Relaxed structures from a DFT study of the fcc Ir(001) / 15.2 O atoms per nm² / fcc Ir(001) junction

They can include metastable forms and reference structures, such as a clean host or a free molecule. Learned potentials proposed many of the starting structures, and made any amorphous part.

The stack (Ir79O9), relaxed in r2SCAN under constraints:
88
Lattice="7.69 0 0 0 7.69 0 0 0 32" pbc="T T F"
Ir 1.922 0 6.5
Ir 5.767 0 6.5
Ir 0 1.922 6.5
Ir 3.845 1.922 6.5
Ir 1.922 3.845 6.5
Ir 5.767 3.845 6.5
Ir 0 5.767 6.5
Ir 3.845 5.767 6.5
Ir 0 0 8.422
Ir 3.845 0 8.422
Ir 1.922 1.922 8.422
Ir 5.767 1.922 8.422
Ir 0 3.845 8.422
Ir 3.845 3.845 8.422
Ir 1.922 5.767 8.422
Ir 5.767 5.767 8.422
Ir 1.924 0.004 10.342
Ir 0.003 1.924 10.342
Ir 3.848 1.926 10.34
Ir 1.926 3.848 10.34
Ir 5.764 3.842 10.34
Ir 3.842 5.764 10.34
Ir 7.686 5.766 10.342
Ir 5.766 7.687 10.342
Ir 0 0 12.288
Ir 3.845 0 12.305
Ir 1.92 1.921 12.281
Ir 5.766 1.924 12.286
Ir 0 3.845 12.305
Ir 3.845 3.845 12.272
Ir 1.923 5.767 12.286
Ir 5.769 5.77 12.281
Ir 5.772 0.005 14.154
Ir 3.844 1.896 14.155
Ir 7.685 1.918 14.155
Ir 1.896 3.845 14.155
Ir 5.794 3.846 14.155
Ir 0.005 5.773 14.155
Ir 3.845 5.795 14.155
Ir 1.918 7.686 14.154
O 5.771 0.039 16.095
O 7.652 1.919 16.094
Ir 3.845 3.846 16.096
O 0.037 5.772 16.094
O 1.919 7.652 16.095
O 3.817 1.87 16.155
O 1.869 3.818 16.155
O 5.821 3.873 16.155
O 3.872 5.822 16.155
Ir 2.865 0.919 17.616
Ir 6.704 0.987 17.6
Ir 0.918 2.866 17.616
Ir 6.771 4.826 17.616
Ir 0.986 6.704 17.6
Ir 4.825 6.772 17.616
O 3.845 3.845 18.074
Ir 2.814 2.816 19.44
Ir 4.876 4.876 19.44
Ir 0.933 0.932 19.478
Ir 4.795 0.976 19.455
Ir 6.715 2.894 19.456
Ir 0.975 4.797 19.456
Ir 2.894 6.715 19.455
Ir 6.757 6.759 19.478
Ir 2.891 0.972 21.396
Ir 6.725 0.966 21.402
Ir 0.971 2.891 21.395
Ir 4.807 2.884 21.387
Ir 2.883 4.808 21.387
Ir 6.719 4.801 21.395
Ir 0.965 6.725 21.402
Ir 4.799 6.72 21.396
Ir 0.961 0.962 23.311
Ir 4.806 0.962 23.311
Ir 2.884 2.884 23.311
Ir 6.729 2.884 23.311
Ir 0.961 4.807 23.311
Ir 4.806 4.807 23.311
Ir 2.884 6.729 23.311
Ir 6.729 6.729 23.311
Ir 2.884 0.962 25.234
Ir 6.729 0.962 25.234
Ir 0.961 2.884 25.234
Ir 4.806 2.884 25.234
Ir 2.884 4.807 25.234
Ir 6.729 4.807 25.234
Ir 0.961 6.729 25.234
Ir 4.806 6.729 25.234

The stack (Ir78O9), relaxed in r2SCAN under constraints:
87
Lattice="7.69 0 0 0 7.69 0 0 0 32" pbc="T T F"
Ir 1.922 0 6.5
Ir 5.767 0 6.5
Ir 0 1.922 6.5
Ir 3.845 1.922 6.5
Ir 1.922 3.845 6.5
Ir 5.767 3.845 6.5
Ir 0 5.767 6.5
Ir 3.845 5.767 6.5
Ir 0 0 8.422
Ir 3.845 0 8.422
Ir 1.922 1.922 8.422
Ir 5.767 1.922 8.422
Ir 0 3.845 8.422
Ir 3.845 3.845 8.422
Ir 1.922 5.767 8.422
Ir 5.767 5.767 8.422
Ir 5.769 0.001 10.343
Ir 0 1.92 10.343
Ir 3.846 1.925 10.343
Ir 1.924 3.847 10.338
Ir 5.766 3.844 10.343
Ir 0.002 5.769 10.338
Ir 3.843 5.766 10.338
Ir 1.921 7.688 10.338
Ir 7.687 0.002 12.276
Ir 1.923 1.923 12.322
Ir 5.768 1.923 12.268
Ir 0.003 3.849 12.289
Ir 3.848 3.843 12.276
Ir 1.923 5.768 12.263
Ir 5.768 5.768 12.323
Ir 3.842 7.687 12.289
Ir 1.921 0.021 14.162
Ir 0.025 1.928 14.158
Ir 3.82 1.918 14.158
Ir 1.925 3.824 14.162
Ir 5.773 3.869 14.159
Ir 3.866 5.765 14.162
Ir 7.669 5.77 14.162
Ir 5.762 7.667 14.159
O 1.882 0.056 16.139
O 0.046 1.94 16.135
O 3.799 1.905 16.135
O 1.963 3.789 16.139
O 5.789 3.891 16.136
O 3.901 5.723 16.139
Ir 1.923 5.768 16.084
O 7.634 5.813 16.139
O 5.746 7.644 16.136
Ir 5.767 1.923 16.171
Ir 0.944 1.009 17.65
Ir 2.901 2.836 17.65
Ir 4.856 4.788 17.65
Ir 6.68 6.747 17.65
O 1.923 5.768 18.032
Ir 2.893 0.957 19.441
Ir 6.675 1.017 19.362
Ir 4.86 2.828 19.362
Ir 0.952 2.888 19.441
Ir 2.943 4.749 19.416
Ir 6.733 4.798 19.442
Ir 4.802 6.737 19.442
Ir 0.902 6.786 19.416
Ir 0.964 0.949 21.344
Ir 4.807 0.962 21.349
Ir 2.882 2.896 21.344
Ir 6.728 2.883 21.349
Ir 4.794 4.808 21.344
Ir 6.741 6.727 21.344
Ir 0.96 4.807 21.355
Ir 2.885 6.729 21.355
Ir 2.884 0.961 23.26
Ir 6.729 0.961 23.26
Ir 0.961 2.884 23.26
Ir 4.806 2.884 23.26
Ir 2.884 4.806 23.26
Ir 6.729 4.806 23.26
Ir 0.961 6.729 23.26
Ir 4.806 6.729 23.26
Ir 0.961 0.961 25.182
Ir 4.806 0.961 25.182
Ir 2.884 2.884 25.182
Ir 6.729 2.884 25.182
Ir 0.961 4.806 25.182
Ir 4.806 4.806 25.182
Ir 2.884 6.729 25.182
Ir 6.729 6.729 25.182

The stack (Ir78O9), relaxed in r2SCAN under constraints:
87
Lattice="7.69 0 0 0 7.69 0 0 0 32" pbc="T T F"
Ir 1.922 0 6.5
Ir 5.767 0 6.5
Ir 0 1.922 6.5
Ir 3.845 1.922 6.5
Ir 1.922 3.845 6.5
Ir 5.767 3.845 6.5
Ir 0 5.767 6.5
Ir 3.845 5.767 6.5
Ir 0 0 8.422
Ir 3.845 0 8.422
Ir 1.922 1.922 8.422
Ir 5.767 1.922 8.422
Ir 0 3.845 8.422
Ir 3.845 3.845 8.422
Ir 1.922 5.767 8.422
Ir 5.767 5.767 8.422
Ir 5.768 0 10.344
Ir 0.004 1.917 10.337
Ir 3.846 1.923 10.343
Ir 1.921 3.846 10.338
Ir 5.763 3.848 10.338
Ir 0.002 5.765 10.338
Ir 3.84 5.766 10.336
Ir 1.922 7.685 10.336
Ir 3.847 0.001 12.301
Ir 7.682 0.004 12.284
Ir 1.934 1.918 12.304
Ir 5.76 1.914 12.298
Ir 3.85 3.836 12.284
Ir 7.688 3.841 12.279
Ir 1.923 5.767 12.263
Ir 5.764 5.778 12.304
Ir 7.686 1.932 14.142
Ir 1.917 3.812 14.145
Ir 5.779 3.839 14.141
Ir 7.66 5.76 14.145
Ir 1.915 0.018 14.15
Ir 5.767 0 14.197
Ir 3.846 1.921 14.198
Ir 3.864 5.759 14.15
O 1.871 0.033 16.139
O 3.836 1.939 16.061
O 7.677 1.964 16.082
O 1.942 3.764 16.122
O 5.81 3.834 16.081
Ir 1.899 5.744 16.081
O 3.877 5.715 16.138
O 7.61 5.788 16.123
O 5.784 7.681 16.061
Ir 0.954 1 17.597
Ir 2.983 2.769 17.566
Ir 6.739 2.896 17.575
Ir 4.845 4.8 17.597
Ir 6.614 6.829 17.566
O 1.874 5.72 18.038
Ir 2.885 0.958 19.424
Ir 6.689 0.994 19.396
Ir 4.836 2.845 19.398
Ir 0.97 2.896 19.402
Ir 2.941 4.726 19.394
Ir 6.739 4.816 19.402
Ir 4.801 6.732 19.425
Ir 0.878 6.787 19.395
Ir 0.964 0.948 21.339
Ir 4.805 0.962 21.326
Ir 2.873 2.891 21.337
Ir 0.96 4.808 21.333
Ir 4.79 4.811 21.338
Ir 2.884 6.731 21.33
Ir 6.733 6.721 21.336
Ir 6.732 2.889 21.353
Ir 2.881 0.963 23.252
Ir 6.726 0.963 23.252
Ir 0.959 2.885 23.252
Ir 4.804 2.885 23.252
Ir 2.881 4.808 23.252
Ir 6.726 4.808 23.252
Ir 0.959 6.73 23.252
Ir 4.804 6.73 23.252
Ir 0.959 0.963 25.174
Ir 4.804 0.963 25.174
Ir 2.881 2.885 25.174
Ir 6.726 2.885 25.174
Ir 0.959 4.808 25.174
Ir 4.804 4.808 25.174
Ir 2.881 6.73 25.174
Ir 6.726 6.73 25.174

The stack (Ir77O9), relaxed in r2SCAN under constraints:
86
Lattice="7.69 0 0 0 7.69 0 0 0 32" pbc="T T F"
Ir 1.922 0 6.5
Ir 5.767 0 6.5
Ir 0 1.922 6.5
Ir 3.845 1.922 6.5
Ir 1.922 3.845 6.5
Ir 5.767 3.845 6.5
Ir 0 5.767 6.5
Ir 3.845 5.767 6.5
Ir 0 0 8.422
Ir 3.845 0 8.422
Ir 1.922 1.922 8.422
Ir 5.767 1.922 8.422
Ir 0 3.845 8.422
Ir 3.845 3.845 8.422
Ir 1.922 5.767 8.422
Ir 5.767 5.767 8.422
Ir 5.77 0 10.335
Ir 0 1.92 10.338
Ir 3.845 1.925 10.335
Ir 1.925 3.847 10.344
Ir 5.765 3.845 10.338
Ir 0.002 5.769 10.344
Ir 3.843 5.767 10.342
Ir 1.921 7.687 10.342
Ir 7.686 0.004 12.283
Ir 1.924 1.921 12.258
Ir 5.77 1.925 12.294
Ir 3.849 3.841 12.283
Ir 0.009 3.854 12.267
Ir 1.92 5.765 12.295
Ir 5.766 5.768 12.257
Ir 3.838 7.682 12.268
Ir 3.829 1.895 14.153
Ir 0.027 1.955 14.159
Ir 1.934 3.844 14.218
Ir 5.801 3.872 14.159
Ir 0 5.779 14.219
Ir 3.833 5.752 14.205
Ir 1.908 7.68 14.205
Ir 5.741 7.674 14.154
O 2.889 0.954 15.667
O 6.71 0.992 15.659
O 0.991 2.843 15.684
O 4.838 2.866 15.658
O 2.908 4.779 15.717
O 6.689 4.837 15.685
O 4.798 6.733 15.665
O 0.935 6.754 15.717
Ir 0.009 0.007 17.226
Ir 1.955 1.869 17.208
Ir 3.852 3.853 17.226
Ir 5.713 5.801 17.208
Ir 5.757 1.913 17.266
O 0.925 4.77 17.745
Ir 5.743 0.004 19.049
Ir 3.848 1.897 19.05
Ir 1.958 3.787 19.024
Ir 7.631 5.802 19.024
Ir 1.932 0.011 19.063
Ir 0 1.919 19.053
Ir 5.764 3.845 19.053
Ir 3.856 5.777 19.064
Ir 1.911 1.928 20.977
Ir 5.768 1.922 20.989
Ir 3.827 3.846 20.983
Ir 7.682 3.837 20.976
Ir 1.925 5.769 20.969
Ir 5.774 5.756 20.977
Ir 0.001 7.672 20.983
Ir 3.839 7.683 20.963
Ir 3.843 1.92 22.894
Ir 7.688 1.92 22.894
Ir 1.92 3.842 22.894
Ir 5.765 3.842 22.894
Ir 3.843 5.765 22.894
Ir 7.688 5.765 22.894
Ir 1.92 7.687 22.894
Ir 5.765 7.687 22.894
Ir 1.92 1.92 24.817
Ir 5.765 1.92 24.817
Ir 3.843 3.842 24.817
Ir 7.688 3.842 24.817
Ir 1.92 5.765 24.817
Ir 5.765 5.765 24.817
Ir 3.843 7.687 24.817
Ir 7.688 7.687 24.817

The stack (Ir76O9), relaxed in r2SCAN under constraints:
85
Lattice="7.69 0 0 0 7.69 0 0 0 32" pbc="T T F"
Ir 1.922 0 6.5
Ir 5.767 0 6.5
Ir 0 1.922 6.5
Ir 3.845 1.922 6.5
Ir 1.922 3.845 6.5
Ir 5.767 3.845 6.5
Ir 0 5.767 6.5
Ir 3.845 5.767 6.5
Ir 0 0 8.422
Ir 3.845 0 8.422
Ir 1.922 1.922 8.422
Ir 5.767 1.922 8.422
Ir 0 3.845 8.422
Ir 3.845 3.845 8.422
Ir 1.922 5.767 8.422
Ir 5.767 5.767 8.422
Ir 1.922 0.001 10.341
Ir 5.768 0 10.34
Ir 0.001 1.922 10.336
Ir 3.845 1.923 10.34
Ir 1.923 3.845 10.34
Ir 5.767 3.845 10.336
Ir 0 5.767 10.34
Ir 3.846 5.767 10.341
Ir -0.001 0.002 12.272
Ir 1.921 1.923 12.272
Ir 5.766 1.921 12.278
Ir 0.002 3.846 12.278
Ir 3.847 3.844 12.272
Ir 1.925 5.77 12.279
Ir 5.769 5.766 12.272
Ir 3.843 7.687 12.279
Ir 1.921 0.003 14.198
Ir 3.839 1.914 14.184
Ir 7.686 1.927 14.177
Ir 5.772 3.84 14.177
Ir 1.93 3.854 14.184
Ir 0.01 5.775 14.184
Ir 3.848 5.764 14.198
Ir 5.759 7.683 14.184
O 6.714 0.966 15.647
O 0.956 2.898 15.648
O 4.812 2.869 15.648
O 6.745 4.801 15.647
O 2.852 0.995 15.667
O 2.917 4.772 15.667
O 4.841 6.695 15.667
O 0.928 6.762 15.667
Ir 7.636 0.036 17.178
Ir 1.888 1.976 17.178
Ir 3.881 3.791 17.178
Ir 5.823 5.732 17.178
O 2.885 6.728 17.632
Ir 1.894 0.028 18.938
Ir 3.876 5.739 18.938
Ir 5.772 0.014 18.973
Ir 3.861 1.925 18.972
Ir 7.667 1.946 18.975
Ir 1.909 3.842 18.972
Ir 5.793 3.821 18.975
Ir 7.688 5.753 18.973
Ir 3.853 0.006 20.896
Ir 1.928 1.906 20.884
Ir 5.765 1.919 20.884
Ir 0.005 3.848 20.884
Ir 3.842 3.86 20.884
Ir 1.917 5.761 20.896
Ir 5.753 5.771 20.884
Ir 0.017 7.685 20.884
Ir 1.924 0 22.804
Ir 5.769 0 22.804
Ir 0.001 1.922 22.804
Ir 3.846 1.922 22.804
Ir 1.924 3.845 22.804
Ir 5.769 3.845 22.804
Ir 0.001 5.767 22.804
Ir 3.846 5.767 22.804
Ir 0.001 0 24.727
Ir 3.846 0 24.727
Ir 1.924 1.922 24.727
Ir 5.769 1.922 24.727
Ir 0.001 3.845 24.727
Ir 3.846 3.845 24.727
Ir 1.924 5.767 24.727
Ir 5.769 5.767 24.727

The stack (Ir77O9), relaxed in r2SCAN under constraints:
86
Lattice="7.69 0 0 0 7.69 0 0 0 32" pbc="T T F"
Ir 1.922 0 6.5
Ir 5.767 0 6.5
Ir 0 1.922 6.5
Ir 3.845 1.922 6.5
Ir 1.922 3.845 6.5
Ir 5.767 3.845 6.5
Ir 0 5.767 6.5
Ir 3.845 5.767 6.5
Ir 0 0 8.422
Ir 3.845 0 8.422
Ir 1.922 1.922 8.422
Ir 5.767 1.922 8.422
Ir 0 3.845 8.422
Ir 3.845 3.845 8.422
Ir 1.922 5.767 8.422
Ir 5.767 5.767 8.422
Ir 1.923 0.005 10.335
Ir 0.003 1.926 10.343
Ir 3.84 1.922 10.335
Ir 1.92 3.843 10.343
Ir 5.772 3.848 10.343
Ir 3.851 5.772 10.338
Ir 7.687 5.763 10.342
Ir 5.763 7.684 10.337
Ir 3.852 3.849 12.249
Ir 7.687 7.682 12.25
Ir 3.839 0.006 12.305
Ir 1.926 1.919 12.293
Ir 5.771 1.929 12.252
Ir 0 3.845 12.311
Ir 1.916 5.764 12.252
Ir 5.765 5.77 12.291
Ir 5.767 0.017 14.185
Ir 7.649 1.867 14.156
Ir 3.898 1.971 14.158
Ir 1.977 3.886 14.157
Ir 5.779 3.862 14.241
Ir 3.828 5.768 14.185
Ir 7.673 5.757 14.241
Ir 1.875 7.637 14.158
O 1.028 2.816 15.525
O 2.94 0.906 15.619
O 6.712 0.955 15.701
O 4.774 2.925 15.707
O 2.89 4.821 15.701
O 0.921 6.761 15.707
O 4.777 6.758 15.732
O 6.713 4.823 15.756
Ir 1.943 1.902 17.033
Ir 7.639 0.008 17.248
Ir 3.837 3.896 17.248
Ir 3.783 0.062 17.305
Ir 5.785 5.75 17.296
O 0.7 3.144 17.897
Ir 1.83 0.1 19.093
Ir 5.681 0.079 19.078
Ir 3.742 2.016 19.092
Ir 3.766 5.855 19.077
Ir 7.451 1.946 19.15
Ir 5.654 3.932 19.152
Ir 1.898 4.085 19.15
Ir 7.601 5.881 19.152
Ir 3.753 0.092 21.047
Ir 7.608 0.095 21.046
Ir 5.666 2.01 21.031
Ir 3.75 3.928 21.046
Ir 7.602 3.933 21.037
Ir 1.835 5.868 21.032
Ir 1.839 2.006 21.052
Ir 5.675 5.859 21.059
Ir 1.835 0.088 22.96
Ir 5.68 0.088 22.96
Ir 3.757 2.011 22.96
Ir 7.602 2.011 22.96
Ir 1.835 3.933 22.96
Ir 5.68 3.933 22.96
Ir 3.757 5.856 22.96
Ir 7.602 5.856 22.96
Ir 3.757 0.088 24.882
Ir 7.602 0.088 24.882
Ir 1.835 2.011 24.882
Ir 5.68 2.011 24.882
Ir 3.757 3.933 24.882
Ir 7.602 3.933 24.882
Ir 1.835 5.856 24.882
Ir 5.68 5.856 24.882

The stack (Ir78O9), relaxed in r2SCAN under constraints:
87
Lattice="7.69 0 0 0 7.69 0 0 0 32" pbc="T T F"
Ir 1.922 0 6.5
Ir 5.767 0 6.5
Ir 0 1.922 6.5
Ir 3.845 1.922 6.5
Ir 1.922 3.845 6.5
Ir 5.767 3.845 6.5
Ir 0 5.767 6.5
Ir 3.845 5.767 6.5
Ir 0 0 8.422
Ir 3.845 0 8.422
Ir 1.922 1.922 8.422
Ir 5.767 1.922 8.422
Ir 0 3.845 8.422
Ir 3.845 3.845 8.422
Ir 1.922 5.767 8.422
Ir 5.767 5.767 8.422
Ir 1.922 0 10.345
Ir 5.768 0 10.341
Ir 0.001 1.921 10.334
Ir 3.845 1.923 10.34
Ir 1.923 3.844 10.34
Ir 5.767 3.846 10.334
Ir 0 5.768 10.341
Ir 3.845 5.767 10.345
Ir 7.687 0.005 12.271
Ir 1.917 1.926 12.271
Ir 5.757 1.911 12.281
Ir 3.851 3.841 12.271
Ir 0.011 3.856 12.281
Ir 1.932 5.777 12.28
Ir 5.771 5.762 12.271
Ir 3.836 7.68 12.28
Ir 7.681 1.932 14.139
Ir 5.777 3.835 14.139
Ir 1.914 0.009 14.234
Ir 3.811 1.889 14.177
Ir 1.957 3.878 14.177
Ir 0.034 5.802 14.177
Ir 3.854 5.758 14.234
Ir 5.734 7.655 14.177
O 2.85 0.998 15.729
O 6.691 0.971 15.678
O 4.817 2.846 15.679
O 0.951 2.921 15.679
O 2.917 4.769 15.729
O 6.767 4.796 15.678
O 4.843 6.693 15.73
O 0.925 6.763 15.73
Ir 1.927 1.937 17.251
Ir 5.766 1.919 17.309
Ir 0.002 3.848 17.309
Ir 3.841 3.83 17.252
Ir 5.782 5.77 17.251
Ir 7.675 7.687 17.251
O 2.884 6.728 17.828
Ir 1.867 0.055 19.093
Ir 3.837 1.918 19.128
Ir 1.931 3.848 19.128
Ir 3.901 5.712 19.093
Ir 0.005 5.776 19.129
Ir 5.763 7.681 19.129
Ir 7.681 1.932 19.153
Ir 5.777 3.834 19.153
Ir 3.849 0.003 21.05
Ir 1.93 1.912 21.061
Ir 5.761 1.915 21.063
Ir 0.007 3.851 21.063
Ir 3.838 3.854 21.061
Ir 1.919 5.763 21.05
Ir 5.759 5.773 21.061
Ir 0.01 7.683 21.061
Ir 0.001 1.922 22.977
Ir 3.846 1.922 22.977
Ir 1.923 3.844 22.977
Ir 5.768 3.844 22.977
Ir 0.001 5.767 22.977
Ir 3.846 5.767 22.977
Ir 1.923 7.689 22.977
Ir 5.768 7.689 22.977
Ir 1.923 1.922 24.9
Ir 5.768 1.922 24.9
Ir 0.001 3.844 24.9
Ir 3.846 3.844 24.9
Ir 1.923 5.767 24.9
Ir 5.768 5.767 24.9
Ir 0.001 7.689 24.9
Ir 3.846 7.689 24.9

The stack (Ir78O9), relaxed in r2SCAN under constraints:
87
Lattice="7.69 0 0 0 7.69 0 0 0 32" pbc="T T F"
Ir 1.922 0 6.5
Ir 5.767 0 6.5
Ir 0 1.922 6.5
Ir 3.845 1.922 6.5
Ir 1.922 3.845 6.5
Ir 5.767 3.845 6.5
Ir 0 5.767 6.5
Ir 3.845 5.767 6.5
Ir 0 0 8.422
Ir 3.845 0 8.422
Ir 1.922 1.922 8.422
Ir 5.767 1.922 8.422
Ir 0 3.845 8.422
Ir 3.845 3.845 8.422
Ir 1.922 5.767 8.422
Ir 5.767 5.767 8.422
Ir 1.927 0 10.341
Ir 0.004 1.924 10.333
Ir 3.847 1.924 10.328
Ir 5.76 3.846 10.336
Ir 1.929 3.852 10.335
Ir 7.689 5.765 10.33
Ir 5.761 7.682 10.344
Ir 3.842 5.764 10.361
Ir 1.924 1.922 12.258
Ir 5.761 1.923 12.262
Ir 0 3.848 12.282
Ir 3.844 3.851 12.279
Ir 1.936 5.764 12.296
Ir 5.745 5.766 12.299
Ir 3.844 7.666 12.312
Ir 7.685 7.685 12.262
Ir 5.79 0.026 14.115
Ir 0.008 1.931 14.139
Ir 3.839 1.891 14.115
Ir 1.915 3.848 14.134
Ir 5.775 3.844 14.132
Ir 7.688 5.767 14.115
Ir 1.909 7.688 14.119
O 5.73 0.045 16.022
Ir 3.854 3.884 16.038
O 1.999 7.551 16.022
O 3.774 1.887 16.099
O 7.668 1.89 16.091
O 1.89 3.839 16.108
O 5.815 3.832 16.112
O 0.018 5.772 16.06
O 3.97 5.792 16.138
Ir 2.868 0.899 17.559
Ir 6.689 0.934 17.56
Ir 0.945 2.858 17.578
Ir 6.782 4.79 17.577
Ir 0.998 6.682 17.55
Ir 4.826 6.722 17.558
O 3.851 3.836 18.046
Ir 0.939 0.909 19.42
Ir 4.805 0.946 19.405
Ir 2.826 2.788 19.393
Ir 6.723 2.866 19.408
Ir 0.985 4.771 19.417
Ir 4.885 4.848 19.4
Ir 2.898 6.693 19.404
Ir 6.759 6.735 19.433
Ir 2.901 0.946 21.348
Ir 0.981 2.863 21.346
Ir 4.818 2.862 21.347
Ir 2.892 4.785 21.344
Ir 6.73 4.775 21.348
Ir 6.732 0.94 21.352
Ir 0.976 6.701 21.353
Ir 4.806 6.694 21.351
Ir 0.97 0.937 23.264
Ir 4.815 0.937 23.264
Ir 2.892 2.859 23.264
Ir 6.737 2.859 23.264
Ir 0.97 4.782 23.264
Ir 4.815 4.782 23.264
Ir 2.892 6.704 23.264
Ir 6.737 6.704 23.264
Ir 2.892 0.937 25.187
Ir 6.737 0.937 25.187
Ir 0.97 2.859 25.187
Ir 4.815 2.859 25.187
Ir 2.892 4.782 25.187
Ir 6.737 4.782 25.187
Ir 0.97 6.704 25.187
Ir 4.815 6.704 25.187

The stack (Ir76O9), relaxed in r2SCAN under constraints:
85
Lattice="7.69 0 0 0 7.69 0 0 0 32" pbc="T T F"
Ir 1.922 0 6.5
Ir 5.767 0 6.5
Ir 0 1.922 6.5
Ir 3.845 1.922 6.5
Ir 1.922 3.845 6.5
Ir 5.767 3.845 6.5
Ir 0 5.767 6.5
Ir 3.845 5.767 6.5
Ir 0 0 8.422
Ir 3.845 0 8.422
Ir 1.922 1.922 8.422
Ir 5.767 1.922 8.422
Ir 0 3.845 8.422
Ir 3.845 3.845 8.422
Ir 1.922 5.767 8.422
Ir 5.767 5.767 8.422
Ir 5.772 0.003 10.34
Ir 3.846 1.925 10.334
Ir 7.688 1.919 10.34
Ir 1.925 3.845 10.344
Ir 5.765 3.844 10.334
Ir 0.001 5.769 10.338
Ir 3.845 5.765 10.344
Ir 1.92 7.688 10.338
Ir 3.836 0.01 12.265
Ir 1.924 1.913 12.263
Ir 5.765 1.926 12.285
Ir 3.846 3.844 12.281
Ir 7.68 3.854 12.266
Ir 1.923 5.767 12.297
Ir 5.777 5.767 12.264
Ir 0.002 7.687 12.279
Ir 1.876 3.788 14.139
Ir 3.901 5.814 14.138
Ir 5.761 0.003 14.19
Ir 3.843 1.908 14.203
Ir 7.686 1.929 14.19
Ir 5.783 3.847 14.203
Ir 0.006 5.776 14.223
Ir 1.914 7.683 14.223
O 2.958 4.732 15.48
O 2.836 0.999 15.684
O 6.715 0.974 15.651
O 4.855 2.836 15.68
O 0.936 2.903 15.685
O 6.692 4.854 15.685
O 0.927 6.762 15.714
O 4.786 6.753 15.685
Ir 3.876 3.814 17.048
Ir 7.62 0.069 17.236
Ir 1.858 1.947 17.211
Ir 5.743 5.833 17.211
O 2.561 5.128 17.785
Ir 1.808 0.116 19.047
Ir 5.661 0.121 18.993
Ir 3.763 2.024 19.004
Ir 7.571 2.029 18.994
Ir 1.684 3.902 19.05
Ir 5.663 3.928 19.005
Ir 7.573 5.881 19.048
Ir 3.788 6.007 19.049
Ir 3.744 0.107 20.938
Ir 1.829 2.033 20.949
Ir 5.665 2.025 20.936
Ir 3.752 3.938 20.949
Ir 7.582 3.946 20.937
Ir 5.658 5.862 20.949
Ir 7.587 0.103 20.95
Ir 1.821 5.869 20.955
Ir 1.824 0.098 22.86
Ir 5.669 0.098 22.86
Ir 3.747 2.021 22.86
Ir 7.592 2.021 22.86
Ir 1.824 3.943 22.86
Ir 5.669 3.943 22.86
Ir 3.747 5.866 22.86
Ir 7.592 5.866 22.86
Ir 3.747 0.098 24.783
Ir 7.592 0.098 24.783
Ir 1.824 2.021 24.783
Ir 5.669 2.021 24.783
Ir 3.747 3.943 24.783
Ir 7.592 3.943 24.783
Ir 1.824 5.866 24.783
Ir 5.669 5.866 24.783

The stack (Ir79O9), relaxed in r2SCAN under constraints:
88
Lattice="7.69 0 0 0 7.69 0 0 0 32" pbc="T T F"
Ir 1.922 0 6.5
Ir 5.767 0 6.5
Ir 0 1.922 6.5
Ir 3.845 1.922 6.5
Ir 1.922 3.845 6.5
Ir 5.767 3.845 6.5
Ir 0 5.767 6.5
Ir 3.845 5.767 6.5
Ir 0 0 8.422
Ir 3.845 0 8.422
Ir 1.922 1.922 8.422
Ir 5.767 1.922 8.422
Ir 0 3.845 8.422
Ir 3.845 3.845 8.422
Ir 1.922 5.767 8.422
Ir 5.767 5.767 8.422
Ir 1.922 0 10.342
Ir 5.771 0.001 10.338
Ir 0 1.919 10.338
Ir 3.849 1.924 10.337
Ir 1.925 3.847 10.342
Ir 5.766 3.841 10.337
Ir 0 5.768 10.342
Ir 3.843 5.765 10.343
Ir 1.923 1.931 12.271
Ir 5.774 1.915 12.284
Ir 3.854 3.836 12.282
Ir 0.008 3.856 12.272
Ir 1.929 5.761 12.278
Ir 5.759 5.767 12.271
Ir 0.003 7.688 12.283
Ir 3.833 7.683 12.272
Ir 0.035 1.963 14.146
Ir 5.727 7.655 14.146
Ir 1.944 0.042 14.157
Ir 3.84 1.91 14.179
Ir 1.946 3.868 14.217
Ir 5.78 3.851 14.179
Ir 3.822 5.743 14.217
Ir 7.647 5.746 14.158
O 6.653 1.038 15.627
O 0.874 6.816 15.567
O 4.803 2.887 15.729
O 2.934 0.9 15.812
O 1.01 2.865 15.77
O 2.906 4.783 15.777
O 6.79 4.756 15.812
O 4.825 6.68 15.769
Ir 7.647 0.044 17.06
Ir 3.821 3.868 17.333
Ir 1.98 1.874 17.372
Ir 5.798 1.893 17.37
Ir 0.021 3.723 17.37
Ir 5.816 5.71 17.373
Ir 3.968 7.67 17.369
O 1.141 6.549 18.035
Ir 0.086 1.823 19.259
Ir 3.933 1.868 19.266
Ir 2.011 3.762 19.254
Ir 5.823 3.757 19.267
Ir 0.014 5.563 19.326
Ir 3.927 5.679 19.255
Ir 5.867 7.603 19.259
Ir 2.126 7.676 19.326
Ir 2.002 1.836 21.215
Ir 5.857 1.833 21.198
Ir 0.092 3.744 21.215
Ir 3.919 3.771 21.198
Ir 2.01 5.68 21.195
Ir 5.854 5.688 21.215
Ir 0.09 7.6 21.195
Ir 3.947 7.598 21.214
Ir 0.084 1.838 23.125
Ir 3.929 1.838 23.125
Ir 2.006 3.761 23.125
Ir 5.851 3.761 23.125
Ir 0.084 5.683 23.125
Ir 3.929 5.683 23.125
Ir 2.006 7.606 23.125
Ir 5.851 7.606 23.125
Ir 2.006 1.838 25.047
Ir 5.851 1.838 25.047
Ir 0.084 3.761 25.047
Ir 3.929 3.761 25.047
Ir 2.006 5.683 25.047
Ir 5.851 5.683 25.047
Ir 0.084 7.606 25.047
Ir 3.929 7.606 25.047
